Relaxed structures: Cmmm BiTi8O7(010) on Pnnm RuP2(010)

2 cells of BiTi8O7(010) on 3 of RuP2(010), with [001] along [001]; the film is strained by −1.8% and −4.1% in the plane and +2.2% along its normal. The learned potential PET-MAD placed the film on the substrate, for up to three pairs of terminations. DFT then relaxed up to 6 Å on each side of the interface, with the rest of the substrate held and the rest of the film rigid, and the same atoms of each slab alone.

The interface (4 Bi, 28 O, 48 P, 24 Ru and 32 Ti atoms), relaxed in r2SCAN+rVV10:
136
Lattice="2.8889 0 0 0 15.3139 0 0 0 53.76" pbc="T T F"
P 0 4.296 7.308
P 0 9.4 7.308
P 0 14.505 7.308
Ru 1.442 2.588 8.106
Ru 1.442 7.692 8.106
Ru 1.442 12.797 8.106
P 0 0.857 8.76
P 0 5.961 8.76
P 0 11.066 8.76
P 1.446 3.389 10.199
P 1.446 8.493 10.199
P 1.446 13.598 10.199
Ru 0.001 0.003 10.971
Ru 0.001 5.107 10.971
Ru 0.001 10.212 10.971
P 1.447 1.716 11.687
P 1.447 6.821 11.687
P 1.447 11.925 11.687
P 0 4.277 13.153
P 0 9.381 13.153
P 0 14.486 13.153
Ru 1.444 2.552 13.897
Ru 1.444 7.657 13.897
Ru 1.444 12.762 13.897
P 0 0.828 14.642
P 0 5.932 14.642
P 0 11.037 14.642
P 1.444 3.38 16.099
P 1.444 8.485 16.099
P 1.444 13.589 16.099
Ru 0 0 16.843
Ru 0 5.105 16.843
Ru 0 10.209 16.843
P 1.444 1.724 17.587
P 1.444 6.829 17.587
P 1.444 11.934 17.587
P 0 4.277 19.045
P 0 9.381 19.045
P 0 14.486 19.045
Ru 1.444 2.552 19.789
Ru 1.444 7.657 19.789
Ru 1.444 12.762 19.789
P 0 0.828 20.533
P 0 5.932 20.533
P 0 11.037 20.533
P 1.444 3.38 21.99
P 1.444 8.485 21.99
P 1.444 13.589 21.99
Ru 0 0 22.735
Ru 0 5.105 22.735
Ru 0 10.209 22.735
P 1.444 1.724 23.479
P 1.444 6.829 23.479
P 1.444 11.934 23.479
P 0 4.248 24.901
P 0 14.457 24.929
P 0 9.393 24.959
Ru 1.444 2.528 25.649
Ru 1.444 7.671 25.698
Ru 1.444 12.756 25.692
P 0 0.815 26.419
P 0 5.935 26.367
P 0 11.035 26.488
P 1.444 3.409 27.772
P 1.444 13.681 27.844
P 1.444 8.567 27.944
Ru 0 5.126 28.436
Ru 0 0.081 28.573
Ru 0 10.273 28.709
P 1.444 6.725 29.233
P 1.444 1.859 29.279
P 1.444 12.059 29.319
O 2.888 4.375 31.503
Ti 1.443 2.984 31.587
Ti 1.443 5.792 31.551
Bi 2.888 8.259 31.617
Ti 1.444 10.665 31.582
Ti 1.444 13.307 31.584
Bi 2.888 0.428 31.664
O 2.888 11.981 31.855
O 1.444 2.96 33.597
O 1.444 5.654 33.607
O 1.444 10.621 33.651
O 1.444 13.324 33.658
Ti 2.888 1.908 34.531
Ti 2.888 6.717 34.505
Ti 2.888 9.558 34.524
Ti 2.888 14.388 34.53
O 1.444 0.495 34.631
O 1.444 8.136 34.628
Ti 1.443 4.317 35.05
Ti 1.444 11.972 35.065
Ti 1.443 0.482 36.635
Ti 1.443 8.139 36.635
O 1.443 4.312 37.056
O 1.443 11.969 37.056
Ti 2.888 2.868 37.184
Ti 2.888 5.757 37.187
Ti 2.888 10.525 37.184
Ti 2.888 13.414 37.187
O 1.441 1.831 38.109
O 1.445 6.793 38.114
O 1.441 9.488 38.109
O 1.445 14.45 38.114
O 2.888 0.485 40.127
Ti 1.44 1.836 40.124
Bi 2.888 4.313 40.127
Ti 1.446 6.791 40.133
O 2.888 8.142 40.127
Ti 1.44 9.492 40.124
Bi 2.888 11.97 40.127
Ti 1.446 14.448 40.133
O 1.447 1.848 42.132
O 1.448 6.785 42.136
O 1.447 9.505 42.132
O 1.448 14.442 42.136
Ti 0.002 2.889 43.079
Ti 0.003 5.744 43.083
Ti 0.002 10.546 43.079
Ti 0.003 13.401 43.083
O 1.446 4.317 43.211
O 1.446 11.974 43.211
Ti 1.444 0.489 43.566
Ti 1.444 8.146 43.566
Ti 1.445 4.318 45.245
Ti 1.445 11.975 45.245
O 1.446 0.488 45.575
O 1.446 8.145 45.575
Ti 0.003 1.95 45.672
Ti 0.001 6.683 45.674
Ti 0.003 9.607 45.672
Ti 0.001 14.34 45.674
O 1.447 2.883 46.528
O 1.444 5.747 46.53
O 1.447 10.54 46.528
O 1.444 13.404 46.53

The slab of Pnnm RuP2(010) alone (48 P and 24 Ru atoms), relaxed in r2SCAN+rVV10:
72
Lattice="2.8889 0 0 0 15.3139 0 0 0 35.84" pbc="T T F"
P 0 4.296 6.908
P 0 9.4 6.908
P 0 14.505 6.908
Ru 1.442 2.588 7.706
Ru 1.442 7.692 7.706
Ru 1.442 12.797 7.706
P 0 0.857 8.359
P 0 5.961 8.359
P 0 11.066 8.359
P 1.446 3.389 9.798
P 1.446 8.493 9.798
P 1.446 13.598 9.798
Ru 0.001 0.003 10.57
Ru 0.001 5.107 10.57
Ru 0.001 10.212 10.57
P 1.447 1.716 11.286
P 1.447 6.821 11.286
P 1.447 11.925 11.286
P 0 4.277 12.753
P 0 9.381 12.753
P 0 14.486 12.753
Ru 1.444 2.552 13.497
Ru 1.444 7.657 13.497
Ru 1.444 12.762 13.497
P 0 0.828 14.241
P 0 5.932 14.241
P 0 11.037 14.241
P 1.444 3.38 15.698
P 1.444 8.485 15.698
P 1.444 13.589 15.698
Ru 0 0 16.443
Ru 0 5.105 16.443
Ru 0 10.209 16.443
P 1.444 1.724 17.187
P 1.444 6.829 17.187
P 1.444 11.934 17.187
P 0 4.277 18.644
P 0 9.381 18.644
P 0 14.486 18.644
Ru 1.444 2.552 19.388
Ru 1.444 7.657 19.388
Ru 1.444 12.762 19.388
P 0 0.828 20.133
P 0 5.932 20.133
P 0 11.037 20.133
P 1.444 3.38 21.59
P 1.444 8.485 21.59
P 1.444 13.589 21.59
Ru 0 0 22.334
Ru 0 5.105 22.334
Ru 0 10.209 22.334
P 1.444 1.724 23.078
P 1.444 6.829 23.078
P 1.444 11.934 23.078
P 0 4.259 24.536
P 0 9.364 24.536
P 0 14.469 24.536
Ru 1.444 2.547 25.274
Ru 1.444 7.652 25.274
Ru 1.445 12.757 25.274
P 0 0.829 26.028
P 0 5.933 26.028
P 0 11.038 26.028
P 1.444 3.388 27.491
P 1.445 8.492 27.491
P 1.444 13.597 27.491
Ru 0 0.071 28.1
Ru 0 5.175 28.1
Ru 0 10.28 28.1
P 1.444 1.754 28.999
P 1.444 6.859 28.999
P 1.445 11.964 28.999

The strained slab of Cmmm BiTi8O7(010) alone (4 Bi, 28 O and 32 Ti atoms), relaxed in r2SCAN+rVV10:
64
Lattice="2.8889 0 0 0 15.3139 0 0 0 28.8" pbc="T T F"
Bi 2.887 0.523 6.97
Bi 2.887 8.18 6.969
O 2.887 4.352 7.057
O 2.887 12.009 7.057
Ti 1.442 2.953 7.37
Ti 1.442 5.751 7.369
Ti 1.442 10.61 7.37
Ti 1.442 13.408 7.369
O 1.442 3.056 9.289
O 1.442 5.651 9.288
O 1.442 10.713 9.289
O 1.442 13.308 9.288
Ti 2.887 6.762 10.15
Ti 2.887 14.419 10.15
O 1.442 0.525 10.228
Ti 2.887 1.945 10.151
O 1.442 8.182 10.228
Ti 2.887 9.602 10.151
Ti 1.442 4.354 10.746
Ti 1.442 12.011 10.746
Ti 1.442 0.523 12.291
Ti 1.442 8.18 12.291
O 1.442 4.354 12.712
O 1.442 12.011 12.712
Ti 2.887 2.91 12.84
Ti 2.887 5.799 12.843
Ti 2.887 10.567 12.84
Ti 2.887 13.456 12.843
O 1.44 1.873 13.766
O 1.443 6.835 13.771
O 1.44 9.53 13.766
O 1.443 14.491 13.771
O 2.886 0.527 15.783
Ti 1.439 1.877 15.78
Bi 2.886 4.355 15.784
Ti 1.444 6.833 15.789
O 2.886 8.184 15.783
Ti 1.439 9.534 15.78
Bi 2.886 12.012 15.784
Ti 1.444 14.49 15.789
O 1.445 1.89 17.788
O 1.446 6.826 17.792
O 1.445 9.547 17.788
O 1.446 14.483 17.792
Ti 0.001 2.931 18.735
Ti 0.002 5.785 18.739
Ti 0.001 10.588 18.735
Ti 0.002 13.442 18.739
O 1.445 4.359 18.867
O 1.445 12.016 18.867
Ti 1.443 0.531 19.222
Ti 1.443 8.188 19.222
Ti 1.444 4.36 20.901
Ti 1.444 12.017 20.901
O 1.444 0.53 21.232
O 1.444 8.187 21.232
Ti 0.002 1.992 21.329
Ti 0 6.724 21.33
Ti 0.002 9.649 21.329
Ti 0 14.382 21.33
O 1.445 2.924 22.184
O 1.443 5.789 22.186
O 1.445 10.581 22.184
O 1.443 13.446 22.186

The interface (4 Bi, 28 O, 48 P, 24 Ru and 32 Ti atoms), relaxed in r2SCAN+rVV10:
136
Lattice="2.8889 0 0 0 15.3139 0 0 0 53.76" pbc="T T F"
P 0 4.296 7.305
P 0 9.4 7.305
P 0 14.505 7.305
Ru 1.442 2.588 8.103
Ru 1.442 7.692 8.103
Ru 1.442 12.797 8.103
P 0 0.857 8.757
P 0 5.961 8.757
P 0 11.066 8.757
P 1.446 3.389 10.196
P 1.446 8.493 10.196
P 1.446 13.598 10.196
Ru 0.001 0.003 10.968
Ru 0.001 5.107 10.968
Ru 0.001 10.212 10.968
P 1.447 1.716 11.684
P 1.447 6.821 11.684
P 1.447 11.925 11.684
P 0 4.277 13.15
P 0 9.381 13.15
P 0 14.486 13.15
Ru 1.444 2.552 13.895
Ru 1.444 7.657 13.895
Ru 1.444 12.762 13.895
P 0 0.828 14.639
P 0 5.932 14.639
P 0 11.037 14.639
P 1.444 3.38 16.096
P 1.444 8.485 16.096
P 1.444 13.589 16.096
Ru 0 0 16.84
Ru 0 5.105 16.84
Ru 0 10.209 16.84
P 1.444 1.724 17.585
P 1.444 6.829 17.585
P 1.444 11.934 17.585
P 0 4.277 19.042
P 0 9.381 19.042
P 0 14.486 19.042
Ru 1.444 2.552 19.786
Ru 1.444 7.657 19.786
Ru 1.444 12.762 19.786
P 0 0.828 20.53
P 0 5.932 20.53
P 0 11.037 20.53
P 1.444 3.38 21.987
P 1.444 8.485 21.987
P 1.444 13.589 21.987
Ru 0 0 22.732
Ru 0 5.105 22.732
Ru 0 10.209 22.732
P 1.444 1.724 23.476
P 1.444 6.829 23.476
P 1.444 11.934 23.476
P 0.009 4.257 24.927
P 0.008 9.355 24.907
P 2.876 14.474 24.921
Ru 1.459 2.548 25.691
Ru 1.458 7.644 25.663
Ru 1.426 12.75 25.687
P 2.869 0.819 26.416
P 0.036 5.919 26.424
P 2.871 11.02 26.393
P 1.475 8.521 27.792
P 1.36 13.675 27.85
P 1.519 3.476 27.865
Ru 0.024 10.247 28.543
Ru 2.785 0.048 28.62
Ru 0.133 5.196 28.574
P 1.382 11.931 29.098
P 1.325 1.704 29.16
P 1.636 6.96 29.269
O 1.133 12.369 30.691
O 1.12 2.137 30.753
O 0.535 9.671 30.806
O 0.544 4.731 30.876
Ti 2.499 0.929 31.72
Ti 2.035 5.789 31.742
Ti 2.028 8.602 31.663
Ti 2.506 13.516 31.685
O 1.05 14.88 31.819
O 0.582 7.2 31.93
Ti 0.801 11.001 32.225
Ti 0.806 3.418 32.27
Ti 0.933 14.869 33.844
Ti 0.678 7.225 33.878
O 0.802 11.051 34.237
O 0.804 3.378 34.288
Ti 2.276 12.469 34.337
Ti 2.279 1.96 34.374
Ti 2.217 4.797 34.401
Ti 2.217 9.64 34.365
O 0.833 0.889 35.283
O 0.775 5.881 35.299
O 0.775 8.576 35.292
O 0.831 13.52 35.276
Ti 0.8 0.914 37.308
Bi 2.248 3.391 37.311
Ti 0.805 5.869 37.316
O 2.248 7.22 37.31
Ti 0.8 8.57 37.308
Bi 2.248 11.048 37.311
Ti 0.805 13.526 37.316
O 2.248 14.877 37.31
O 0.802 0.909 39.327
O 0.804 5.871 39.33
O 0.802 8.566 39.327
O 0.804 13.528 39.33
Ti 2.247 1.949 40.249
Ti 2.247 9.606 40.249
Ti 2.248 4.831 40.257
Ti 2.248 12.488 40.257
O 0.803 3.39 40.383
O 0.803 11.047 40.383
Ti 0.803 7.221 40.804
Ti 0.803 14.877 40.804
Ti 0.803 3.386 42.383
Ti 0.803 11.043 42.383
O 0.802 7.217 42.8
O 0.802 14.874 42.8
Ti 2.248 0.986 42.912
Ti 2.248 5.789 42.908
Ti 2.248 8.643 42.912
Ti 2.248 13.446 42.908
O 0.805 2.035 43.859
O 0.802 4.741 43.855
O 0.805 9.692 43.859
O 0.802 12.398 43.855
Ti 0.802 1.993 45.745
Ti 0.798 4.762 45.74
Ti 0.802 9.65 45.745
Ti 0.798 12.419 45.74
O 2.244 3.381 46.067
O 2.244 11.038 46.067
Bi 2.25 7.206 46.478
Bi 2.25 14.863 46.478

The strained slab of Cmmm BiTi8O7(010) alone (4 Bi, 28 O and 32 Ti atoms), relaxed in r2SCAN+rVV10:
64
Lattice="2.8889 0 0 0 15.3139 0 0 0 28.8" pbc="T T F"
O 0.803 1.993 6.658
O 0.803 4.762 6.658
O 0.803 9.65 6.659
O 0.803 12.419 6.658
O 0.803 7.206 7.44
O 0.803 14.863 7.44
Ti 2.248 1.002 7.472
Ti 2.248 5.753 7.472
Ti 2.248 8.659 7.472
Ti 2.248 13.41 7.472
Ti 0.803 3.378 7.965
Ti 0.803 11.035 7.965
Ti 0.803 7.206 9.521
Ti 0.803 14.863 9.521
O 0.803 3.378 9.986
O 0.803 11.035 9.986
Ti 2.248 1.957 10.107
Ti 2.248 4.799 10.108
Ti 2.248 9.614 10.107
Ti 2.248 12.456 10.108
O 0.803 0.868 10.995
O 0.804 5.886 10.997
O 0.803 8.525 10.995
O 0.804 13.543 10.997
Ti 0.799 0.901 13.016
Bi 2.246 3.379 13.019
Ti 0.804 5.857 13.024
O 2.246 7.208 13.018
Ti 0.799 8.558 13.016
Bi 2.246 11.036 13.019
Ti 0.804 13.514 13.024
O 2.246 14.865 13.018
O 0.801 0.897 15.034
O 0.802 5.859 15.038
O 0.801 8.554 15.034
O 0.802 13.516 15.038
Ti 2.246 1.937 15.957
Ti 2.246 4.819 15.964
Ti 2.246 9.594 15.957
Ti 2.246 12.476 15.964
O 0.802 3.378 16.091
O 0.802 11.035 16.091
Ti 0.802 7.208 16.511
Ti 0.802 14.865 16.511
Ti 0.802 3.373 18.09
Ti 0.802 11.03 18.09
O 0.801 7.205 18.507
O 0.801 14.862 18.507
Ti 2.247 0.974 18.619
Ti 2.247 5.777 18.616
Ti 2.247 8.631 18.619
Ti 2.247 13.433 18.616
O 0.803 2.023 19.567
O 0.801 4.729 19.563
O 0.803 9.68 19.567
O 0.801 12.385 19.563
Ti 0.797 4.75 21.448
Ti 0.797 12.407 21.448
Ti 0.801 1.981 21.453
Ti 0.801 9.638 21.453
O 2.243 3.368 21.774
O 2.243 11.025 21.774
Bi 2.249 7.194 22.185
Bi 2.249 14.851 22.185
